Relaxed structures from a DFT study of Na on Ga's site at the threading screw (c-type) dislocation in GaN (P63mc)

They can include metastable forms and reference structures, such as a clean host or a free molecule. Learned potentials proposed many of the starting structures, and made any amorphous part.

The defect in the dipole's cell (Ga335N336Na, charge -2), relaxed in r2SCAN:
672
Lattice="17.5781 -19.2567 2.5678 20.6375 19.2567 -2.5087 0 0 10.3674" pbc="T T T"
N 15.427 13.257 -1.373
N 16.984 10.517 -1.329
N 23.317 10.57 -1.303
N 24.904 13.331 -1.286
N 20.148 10.549 -1.237
N 18.567 13.304 -1.171
N 21.733 13.324 -1.149
N 23.308 16.092 -0.977
Ga 13.753 8.698 -0.909
Ga 26.527 8.73 -0.895
N 20.144 16.079 -0.926
Ga 15.364 11.432 -0.783
Ga 15.346 5.95 -0.657
Ga 24.913 6.007 -0.696
Ga 16.949 8.695 -0.677
Ga 23.329 8.735 -0.672
Ga 24.93 11.477 -0.73
Ga 20.14 8.716 -0.597
Ga 18.544 11.457 -0.606
Ga 21.735 11.473 -0.59
Ga 18.546 5.959 -0.514
Ga 21.736 5.975 -0.526
Ga 16.952 14.204 -0.547
Ga 23.328 14.222 -0.499
Ga 23.327 3.232 -0.38
Ga 20.136 14.213 -0.443
Ga 16.954 3.213 -0.334
Ga 20.146 3.221 -0.297
N 4.255 3.241 -0.24
Ga 18.542 16.958 -0.214
Ga 21.717 16.965 -0.207
Ga 12.198 0.464 0.021
Ga 15.382 0.468 -0.014
Ga 18.563 0.468 -0.012
Ga 21.729 0.474 -0.022
N 32.829 3.246 0.033
N 7.498 3.231 0.066
N 9.268 0.39 0.237
Ga 2.636 2.289 0.245
Ga 23.387 -2.28 0.344
Ga 5.831 2.288 0.362
Ga 34.454 2.266 0.407
N 28.322 -3.175 0.51
Ga 13.825 -2.284 0.479
N 9.053 5.949 0.508
N 31.23 5.97 0.473
Ga 26.616 -2.291 0.585
N 29.579 3.21 0.628
Ga 31.26 2.208 0.681
N 10.62 8.7 0.702
N 29.661 8.739 0.731
Ga 24.987 -5.022 0.768
N 8.954 -3.145 0.78
N 10.741 3.215 0.813
N 7.436 -5.923 0.922
Ga 12.245 -5.025 0.908
Ga 10.637 -2.243 0.94
Ga 9.052 2.388 0.878
Ga 7.395 5.034 0.88
Ga 32.873 5.013 0.857
N 28.066 5.983 0.912
N 12.222 5.944 0.976
N 13.794 8.694 1.047
Ga 10.653 -7.773 1.141
Ga 26.572 -7.78 1.081
N 26.488 8.742 1.061
Ga 28.173 -4.995 1.188
N 31.511 -3.267 1.173
Ga 8.987 7.781 1.155
N 15.402 11.424 1.17
N 24.903 11.502 1.226
N 5.823 -3.163 1.323
N 26.452 3.273 1.301
Ga 29.708 5.003 1.299
N 15.371 5.92 1.3
N 24.881 5.994 1.256
N 16.969 8.681 1.277
N 23.306 8.738 1.281
N 18.557 11.465 1.348
Ga 9.067 -4.985 1.365
N 27.783 0.543 1.401
N 13.798 3.138 1.438
Ga 10.584 5.027 1.396
N 18.55 5.933 1.441
N 21.723 5.956 1.428
N 20.138 8.71 1.357
N 21.726 11.487 1.363
N 16.983 14.224 1.409
Ga 7.483 -7.772 1.498
Ga 29.745 -7.791 1.459
Ga 12.164 7.79 1.543
Ga 28.12 7.805 1.536
N 20.143 14.239 1.512
N 23.314 14.255 1.457
N 34.572 -3.188 1.554
N 16.967 3.167 1.623
N 23.311 3.196 1.572
Ga 31.378 -5.087 1.708
Ga 29.963 -2.326 1.74
N 7.172 -0.37 1.672
N 20.143 3.181 1.658
Ga 13.757 10.54 1.658
Ga 26.526 10.569 1.715
N 18.552 16.996 1.742
N 21.719 17.004 1.749
Ga 5.882 -5.031 1.79
N 4.182 -0.39 1.818
Ga 28.094 2.309 1.807
Ga 26.515 5.104 1.8
Ga 15.348 7.784 1.844
Ga 24.924 7.831 1.839
Ga 7.402 -2.252 1.896
N 1.061 -0.41 1.871
N 33.1 -0.387 1.896
N 36.153 -0.415 1.947
N 15.406 0.396 1.942
N 18.569 0.419 1.943
N 21.731 0.425 1.932
N 24.871 0.41 1.87
Ga 13.752 5.03 1.87
Ga 16.957 10.523 1.905
Ga 23.332 10.569 1.929
Ga 15.379 13.246 1.867
Ga 24.931 13.321 1.943
N 12.25 0.294 1.976
Ga 18.548 7.79 1.997
Ga 21.738 7.809 1.994
Ga 20.141 10.551 1.994
N 30.146 -0.499 2.1
Ga 12.228 2.223 2.055
Ga 16.95 5.043 2.093
Ga 20.146 5.051 2.149
Ga 23.336 5.064 2.057
Ga 18.543 13.293 2.06
Ga 21.734 13.308 2.081
Ga 4.257 -2.279 2.199
N 20.192 -2.331 2.239
Ga 32.963 -2.279 2.186
Ga 24.939 2.314 2.202
N 2.632 2.353 2.202
N 15.411 -16.022 2.326
N 18.62 -16.02 2.265
N 17.008 -2.338 2.268
N 23.382 -2.336 2.299
Ga 8.811 0.348 2.314
Ga 15.379 2.289 2.313
N 5.812 2.381 2.312
Ga 20.125 16.047 2.304
Ga 23.323 16.06 2.251
N 13.834 -2.36 2.43
Ga 18.561 2.3 2.381
Ga 21.748 2.307 2.362
N 34.478 2.351 2.373
N 17.007 -13.287 2.513
N 20.215 -13.285 2.519
N 18.607 -5.075 2.475
N 21.801 -5.074 2.517
N 26.612 -2.339 2.547
N 18.609 -10.55 2.61
N 17.009 -7.815 2.629
N 20.208 -7.812 2.613
N 15.416 -5.081 2.58
Ga 26.55 -0.388 2.603
Ga 2.62 0.464 2.605
Ga 5.727 0.475 2.595
N 13.798 -13.281 2.662
N 23.426 -13.292 2.698
N 15.405 -10.551 2.688
N 21.814 -10.55 2.687
N 24.998 -5.062 2.721
Ga 13.843 -0.458 2.75
Ga 16.997 -0.454 2.689
Ga 20.164 -0.449 2.677
Ga 23.33 -0.441 2.677
Ga 34.584 0.448 2.736
Ga 31.572 0.491 2.729
Ga 37.698 0.456 2.692
N 31.278 2.4 2.655
Ga 17.018 -16.973 2.82
N 13.812 -7.816 2.795
N 23.409 -7.808 2.751
N 8.968 2.273 2.835
N 7.425 5.061 2.833
N 32.859 5.086 2.815
N 25.014 -10.559 2.919
N 12.201 -10.537 2.911
N 12.233 -5.089 2.86
N 10.681 -2.419 2.9
N 26.595 -7.817 3.036
Ga 18.609 -3.205 2.964
Ga 21.791 -3.197 2.988
Ga 4.207 3.214 2.987
Ga 15.415 -14.229 3.136
Ga 18.607 -14.222 3.07
N 10.612 -7.768 3.098
N 28.183 -5.105 3.14
Ga 15.441 -3.212 3.061
Ga 24.988 -3.162 3.142
Ga 10.72 -0.534 3.11
N 9.033 7.767 3.113
Ga 21.794 -14.22 3.155
Ga 17.015 -11.475 3.243
Ga 20.201 -11.467 3.245
Ga 17.025 -5.965 3.199
Ga 20.205 -5.956 3.173
Ga 15.429 -8.724 3.343
Ga 18.612 -8.716 3.256
Ga 21.796 -8.709 3.321
Ga 23.388 -5.944 3.299
N 9.014 -4.989 3.326
Ga 7.38 3.182 3.279
Ga 32.886 3.198 3.25
N 29.645 5.017 3.261
Ga 13.827 -11.475 3.392
Ga 23.384 -11.469 3.407
N 29.788 -7.806 3.415
Ga 13.852 -5.978 3.383
Ga 12.303 -3.241 3.364
N 10.629 4.972 3.358
Ga 24.972 -8.716 3.539
N 7.437 -7.749 3.455
N 12.206 7.753 3.501
N 28.074 7.794 3.494
Ga 12.239 -8.711 3.571
Ga 26.546 -5.966 3.602
N 29.881 -2.642 3.61
N 13.792 10.529 3.614
Ga 10.649 -11.477 3.679
Ga 10.657 -5.936 3.728
N 31.438 -5.124 3.658
N 5.849 -4.977 3.749
Ga 28.144 -3.279 3.728
N 27.98 2.259 3.748
Ga 8.981 5.929 3.732
Ga 31.292 5.931 3.696
N 26.492 10.567 3.67
Ga 29.693 3.153 3.836
N 13.796 4.987 3.828
N 26.461 5.063 3.752
N 15.378 7.764 3.8
N 24.895 7.815 3.792
N 15.382 13.301 3.818
Ga 9.066 -8.697 3.901
Ga 28.152 -8.71 3.876
N 7.433 -2.169 3.855
N 21.726 7.799 3.948
Ga 10.575 8.706 3.929
N 16.971 10.534 3.857
N 20.141 10.556 3.948
N 23.315 10.57 3.882
N 24.9 13.331 3.899
Ga 29.75 -5.959 4.048
Ga 9.082 -3.165 3.985
Ga 29.777 -0.723 3.976
N 12.241 2.179 4.001
Ga 10.567 3.141 4.005
N 16.966 5.013 4.047
N 23.304 5.045 4.011
N 18.555 7.78 3.95
Ga 29.707 8.713 3.958
N 18.548 13.318 4.015
N 21.725 13.329 4.036
Ga 7.481 -5.93 4.15
N 32.977 -2.263 4.139
N 20.139 5.028 4.102
Ga 28.127 5.952 4.14
N 4.26 -2.231 4.156
N 24.87 2.286 4.16
Ga 12.156 5.937 4.204
N 23.297 16.095 4.208
N 15.38 2.248 4.267
N 18.554 2.265 4.336
N 21.722 2.275 4.316
Ga 13.752 8.706 4.274
Ga 26.529 8.723 4.288
N 20.117 16.089 4.259
Ga 15.348 11.461 4.4
Ga 31.403 -3.333 4.462
Ga 5.899 -3.175 4.549
N 5.855 0.537 4.527
Ga 26.517 3.245 4.502
Ga 15.346 5.953 4.527
Ga 24.923 5.991 4.487
Ga 16.944 8.706 4.506
Ga 23.33 8.732 4.512
Ga 24.929 11.476 4.454
N 16.968 -0.492 4.644
N 20.142 -0.486 4.631
N 23.289 -0.488 4.628
N 26.388 -0.479 4.592
N 2.654 0.503 4.558
N 37.685 0.494 4.647
Ga 20.137 8.721 4.587
Ga 18.536 11.467 4.578
Ga 21.731 11.475 4.594
Ga 16.928 14.225 4.636
N 13.773 -0.508 4.706
N 31.325 0.451 4.716
N 34.507 0.481 4.693
Ga 13.743 3.203 4.66
Ga 18.544 5.964 4.669
Ga 21.736 5.978 4.657
Ga 20.124 14.22 4.742
Ga 23.323 14.224 4.685
N 17.027 -16.912 4.779
Ga 34.512 -3.215 4.777
Ga 28.038 0.455 4.819
Ga 16.953 3.215 4.85
Ga 23.333 3.239 4.797
N 18.589 -3.231 4.919
N 21.786 -3.231 4.944
Ga 7.508 -0.403 4.911
N 4.254 3.241 4.944
Ga 20.146 3.224 4.886
N 18.611 -14.171 5.025
N 15.387 -3.234 5.017
Ga 18.504 16.965 4.975
Ga 21.7 16.967 4.978
N 15.415 -14.172 5.093
N 21.806 -14.166 5.109
N 20.205 -5.969 5.127
N 24.984 -3.234 5.099
Ga 1.061 -0.46 5.105
Ga 4.261 -0.448 5.053
N 10.466 -0.405 5.091
Ga 24.878 0.508 5.082
N 17.009 -11.44 5.197
N 20.21 -11.438 5.198
N 18.608 -8.705 5.209
N 17.001 -5.97 5.153
Ga 32.875 -0.487 5.174
Ga 36.089 -0.473 5.188
Ga 12.197 0.465 5.205
Ga 15.381 0.469 5.17
Ga 18.562 0.47 5.172
Ga 21.731 0.479 5.161
N 7.498 3.231 5.25
N 32.808 3.207 5.213
N 13.808 -11.44 5.347
N 15.404 -8.706 5.297
N 21.812 -8.708 5.276
N 13.795 -5.965 5.339
N 23.41 -5.971 5.255
N 12.166 -3.207 5.328
N 23.411 -11.451 5.361
N 9.265 0.39 5.422
Ga 2.634 2.289 5.43
Ga 18.61 -16.047 5.494
N 12.2 -8.702 5.527
N 25.013 -8.723 5.495
Ga 17.003 -2.285 5.497
Ga 20.188 -2.281 5.467
Ga 23.372 -2.269 5.525
Ga 5.83 2.288 5.547
Ga 15.429 -16.053 5.552
N 10.61 -11.464 5.636
N 26.611 -5.968 5.562
Ga 34.452 2.259 5.596
Ga 17.014 -13.302 5.743
Ga 20.196 -13.295 5.748
N 10.592 -5.935 5.687
Ga 18.608 -5.037 5.705
Ga 21.795 -5.032 5.747
N 28.213 -3.193 5.674
Ga 13.824 -2.283 5.663
Ga 26.546 -2.266 5.73
N 9.053 5.95 5.692
N 31.233 5.963 5.655
Ga 18.607 -10.546 5.84
N 28.199 -8.728 5.834
Ga 20.203 -7.789 5.843
Ga 15.424 -5.041 5.811
N 29.596 3.197 5.797
Ga 13.833 -13.304 5.892
Ga 23.378 -13.3 5.925
Ga 15.423 -10.55 5.919
Ga 21.793 -10.543 5.916
N 9.023 -8.698 5.857
Ga 17.017 -7.794 5.86
Ga 31.259 2.151 5.868
N 10.621 8.703 5.886
N 29.661 8.732 5.915
Ga 13.832 -7.796 6.025
Ga 23.39 -7.786 5.98
N 29.788 -5.95 6.006
Ga 24.977 -5.018 5.951
N 8.951 -3.146 5.964
N 10.74 3.215 5.997
Ga 32.864 4.99 6.045
Ga 12.238 -10.552 6.138
Ga 24.979 -10.552 6.148
N 7.434 -5.924 6.106
Ga 12.244 -5.025 6.092
Ga 10.636 -2.243 6.124
Ga 9.052 2.387 6.062
Ga 7.395 5.034 6.063
N 28.073 5.965 6.096
N 12.222 5.945 6.16
N 13.795 8.696 6.23
N 26.49 8.734 6.244
Ga 10.652 -7.774 6.325
Ga 26.567 -7.778 6.266
Ga 8.988 7.783 6.338
Ga 28.145 -4.982 6.385
N 31.382 -3.159 6.375
N 24.894 5.97 6.44
N 15.399 11.435 6.352
N 24.904 11.498 6.409
Ga 9.066 -4.986 6.549
N 5.818 -3.163 6.508
N 26.473 3.198 6.465
Ga 29.72 4.993 6.478
N 15.372 5.92 6.483
N 16.968 8.684 6.46
N 20.139 8.709 6.54
N 23.312 8.729 6.465
N 18.558 11.467 6.531
N 21.728 11.484 6.547
Ga 29.741 -7.775 6.639
N 13.799 3.139 6.622
Ga 10.584 5.027 6.579
N 18.551 5.933 6.624
N 21.727 5.952 6.612
N 16.985 14.235 6.589
N 23.316 14.254 6.64
Ga 7.481 -7.773 6.682
N 34.514 -3.158 6.736
Ga 12.165 7.791 6.726
Ga 28.121 7.794 6.717
N 20.146 14.239 6.694
Ga 29.733 -2.131 6.809
N 28.154 0.391 6.813
N 16.969 3.166 6.807
N 20.148 3.18 6.842
N 23.324 3.188 6.758
Ga 13.76 10.542 6.841
Ga 31.323 -5.011 6.903
N 7.166 -0.37 6.856
Ga 28.123 2.313 6.912
Ga 26.527 10.563 6.897
N 18.56 16.998 6.926
N 21.725 17.003 6.931
Ga 5.879 -5.031 6.974
N 4.168 -0.389 7.003
N 24.927 0.419 7.044
Ga 26.528 5.063 6.956
Ga 15.349 7.785 7.027
Ga 24.931 7.816 7.019
Ga 15.377 13.263 7.043
Ga 7.398 -2.252 7.081
N 1.025 -0.407 7.058
N 32.799 -0.352 7.143
N 36.055 -0.405 7.141
N 15.408 0.396 7.126
N 18.577 0.418 7.128
N 21.752 0.424 7.117
Ga 13.752 5.031 7.053
Ga 16.955 10.528 7.086
Ga 23.335 10.564 7.111
Ga 24.933 13.318 7.126
N 12.25 0.293 7.16
Ga 12.229 2.223 7.239
Ga 23.34 5.058 7.241
Ga 18.548 7.79 7.18
Ga 21.74 7.806 7.178
Ga 20.141 10.55 7.178
Ga 18.542 13.296 7.242
N 29.36 -0.273 7.332
Ga 16.951 5.043 7.277
Ga 20.148 5.05 7.332
Ga 21.736 13.306 7.264
N 18.617 -16.021 7.45
Ga 4.249 -2.279 7.384
N 20.196 -2.331 7.423
Ga 32.879 -2.265 7.389
Ga 24.944 2.308 7.404
N 2.622 2.353 7.385
Ga 23.327 16.058 7.434
N 15.405 -16.027 7.51
N 17.01 -2.338 7.452
N 23.394 -2.335 7.484
Ga 8.807 0.346 7.499
Ga 15.38 2.289 7.496
Ga 21.753 2.306 7.544
N 5.807 2.381 7.496
Ga 20.13 16.047 7.486
N 13.835 -2.36 7.614
Ga 18.564 2.299 7.565
N 34.429 2.349 7.551
N 17.004 -13.29 7.697
N 20.214 -13.285 7.703
N 18.607 -5.075 7.659
N 21.803 -5.071 7.701
N 26.613 -2.38 7.691
N 13.79 -13.295 7.849
N 18.608 -10.551 7.794
N 17.008 -7.816 7.813
N 20.209 -7.812 7.797
N 15.416 -5.082 7.764
Ga 26.547 -0.467 7.752
Ga 23.358 -0.441 7.85
Ga 2.599 0.463 7.788
Ga 5.718 0.475 7.778
N 31.178 2.395 7.846
N 23.427 -13.29 7.882
N 15.402 -10.556 7.873
N 21.814 -10.549 7.871
N 23.41 -7.808 7.935
N 24.999 -5.062 7.908
Ga 13.844 -0.459 7.933
Ga 17.001 -0.454 7.872
Ga 20.175 -0.449 7.86
Ga 34.422 0.442 7.907
Ga 37.64 0.454 7.874
Ga 17.015 -16.974 8.007
N 13.812 -7.818 7.979
N 12.233 -5.09 8.044
N 8.965 2.272 8.018
N 7.423 5.06 8.017
N 32.837 5.061 7.999
N 25.016 -10.555 8.104
N 12.201 -10.54 8.095
Ga 18.612 -3.204 8.148
N 10.682 -2.42 8.084
Ga 31.103 0.466 8.072
N 26.6 -7.805 8.223
Ga 15.442 -3.212 8.245
Ga 21.799 -3.194 8.171
Ga 4.201 3.212 8.17
Ga 15.414 -14.234 8.324
Ga 18.606 -14.223 8.255
Ga 21.794 -14.22 8.34
N 10.612 -7.771 8.282
N 28.198 -5.075 8.344
Ga 25.008 -3.166 8.336
Ga 10.719 -0.534 8.292
N 9.032 7.765 8.296
Ga 17.014 -11.476 8.427
Ga 20.201 -11.467 8.429
Ga 18.612 -8.716 8.44
Ga 17.025 -5.965 8.383
Ga 20.206 -5.955 8.356
Ga 32.827 3.157 8.442
N 29.628 5.037 8.443
Ga 15.428 -8.727 8.527
Ga 21.797 -8.708 8.505
Ga 23.391 -5.944 8.482
N 9.014 -4.99 8.51
Ga 12.303 -3.242 8.547
Ga 7.377 3.181 8.462
N 10.628 4.971 8.541
Ga 13.824 -11.483 8.577
Ga 23.385 -11.467 8.591
N 7.438 -7.753 8.639
N 29.791 -7.801 8.597
Ga 13.853 -5.979 8.566
Ga 24.977 -8.71 8.722
N 29.937 -2.454 8.68
N 12.206 7.75 8.684
N 28.071 7.806 8.674
Ga 12.239 -8.713 8.755
Ga 26.56 -5.946 8.788
N 31.432 -5.091 8.845
N 13.799 10.519 8.798
Ga 10.651 -11.482 8.862
Ga 10.657 -5.938 8.911
N 5.851 -4.979 8.932
Ga 28.275 -3.224 8.895
N 27.943 2.325 8.887
N 26.453 5.085 8.913
Ga 8.98 5.928 8.916
Ga 31.287 5.934 8.882
N 26.493 10.57 8.853
N 7.435 -2.171 9.039
Ga 29.675 3.197 9.044
N 13.796 4.985 9.011
N 15.381 7.759 8.983
N 24.894 7.821 8.973
Ga 9.066 -8.701 9.083
Ga 28.154 -8.706 9.058
N 18.56 7.772 9.133
N 21.729 7.795 9.131
Ga 10.575 8.703 9.113
Ga 29.707 8.717 9.141
Ga 29.76 -5.957 9.23
Ga 9.083 -3.167 9.168
N 12.241 2.178 9.184
Ga 10.566 3.14 9.188
N 16.967 5.01 9.231
N 23.306 5.038 9.196
Ga 7.482 -5.933 9.333
N 4.263 -2.232 9.339
N 32.996 -2.237 9.335
N 20.141 5.024 9.285
Ga 28.119 5.975 9.325
N 24.881 2.273 9.364
Ga 12.155 5.934 9.387
N 15.38 2.247 9.45
N 18.555 2.263 9.52
N 21.723 2.269 9.498
Ga 31.364 -3.26 9.591
Ga 5.901 -3.177 9.732
N 26.371 -0.562 9.675
N 2.659 0.504 9.739
N 5.857 0.537 9.71
Ga 26.469 3.335 9.723
N 16.969 -0.493 9.827
N 20.143 -0.489 9.813
N 23.286 -0.501 9.803
N 34.541 0.507 9.845
N 37.698 0.497 9.824
Ga 13.743 3.202 9.844
N 13.773 -0.509 9.889
N 17.004 -16.914 9.962
Ga 34.515 -3.208 9.965
N 31.392 0.589 9.955
Ga 27.579 0.824 9.996
N 18.592 -3.232 10.103
N 21.796 -3.233 10.128
Ga 7.511 -0.403 10.093
N 18.605 -14.175 10.209
N 15.389 -3.235 10.201
Na 29.609 -0.712 10.177
Ga 4.265 -0.449 10.235
N 15.403 -14.183 10.278
N 21.803 -14.167 10.293
N 17.002 -5.971 10.337
N 20.207 -5.97 10.311
N 25.026 -3.226 10.302
Ga 1.067 -0.459 10.283
N 10.467 -0.405 10.273
Ga 32.899 -0.437 10.314
Ga 24.86 0.462 10.289
N 17.005 -11.445 10.381
N 20.208 -11.44 10.382
N 18.608 -8.707 10.393
N 23.417 -5.969 10.439
Ga 36.098 -0.464 10.357
N 23.411 -11.451 10.545
N 13.802 -11.45 10.531
N 15.403 -8.71 10.481
N 21.813 -8.708 10.459
N 13.796 -5.965 10.523
N 12.168 -3.207 10.511
Ga 15.396 -16.069 10.738
Ga 18.595 -16.053 10.678
N 12.2 -8.704 10.711
N 25.016 -8.721 10.679
N 26.626 -5.963 10.748
Ga 17.006 -2.286 10.681
Ga 20.194 -2.284 10.651
N 10.608 -11.463 10.82
Ga 17.005 -13.309 10.926
Ga 20.192 -13.298 10.932
N 10.594 -5.935 10.87
Ga 18.609 -5.039 10.889
Ga 21.798 -5.034 10.931
Ga 18.604 -10.549 11.024
N 9.024 -8.696 11.04
N 28.201 -8.733 11.016
Ga 17.016 -7.797 11.043
Ga 20.203 -7.791 11.027
Ga 15.425 -5.041 10.994
Ga 13.817 -13.32 11.073
Ga 23.376 -13.301 11.108
Ga 15.419 -10.556 11.101
Ga 21.792 -10.544 11.1
Ga 13.832 -7.797 11.209
Ga 23.392 -7.786 11.164
N 29.812 -5.971 11.19
Ga 12.237 -10.554 11.322
Ga 24.98 -10.552 11.331
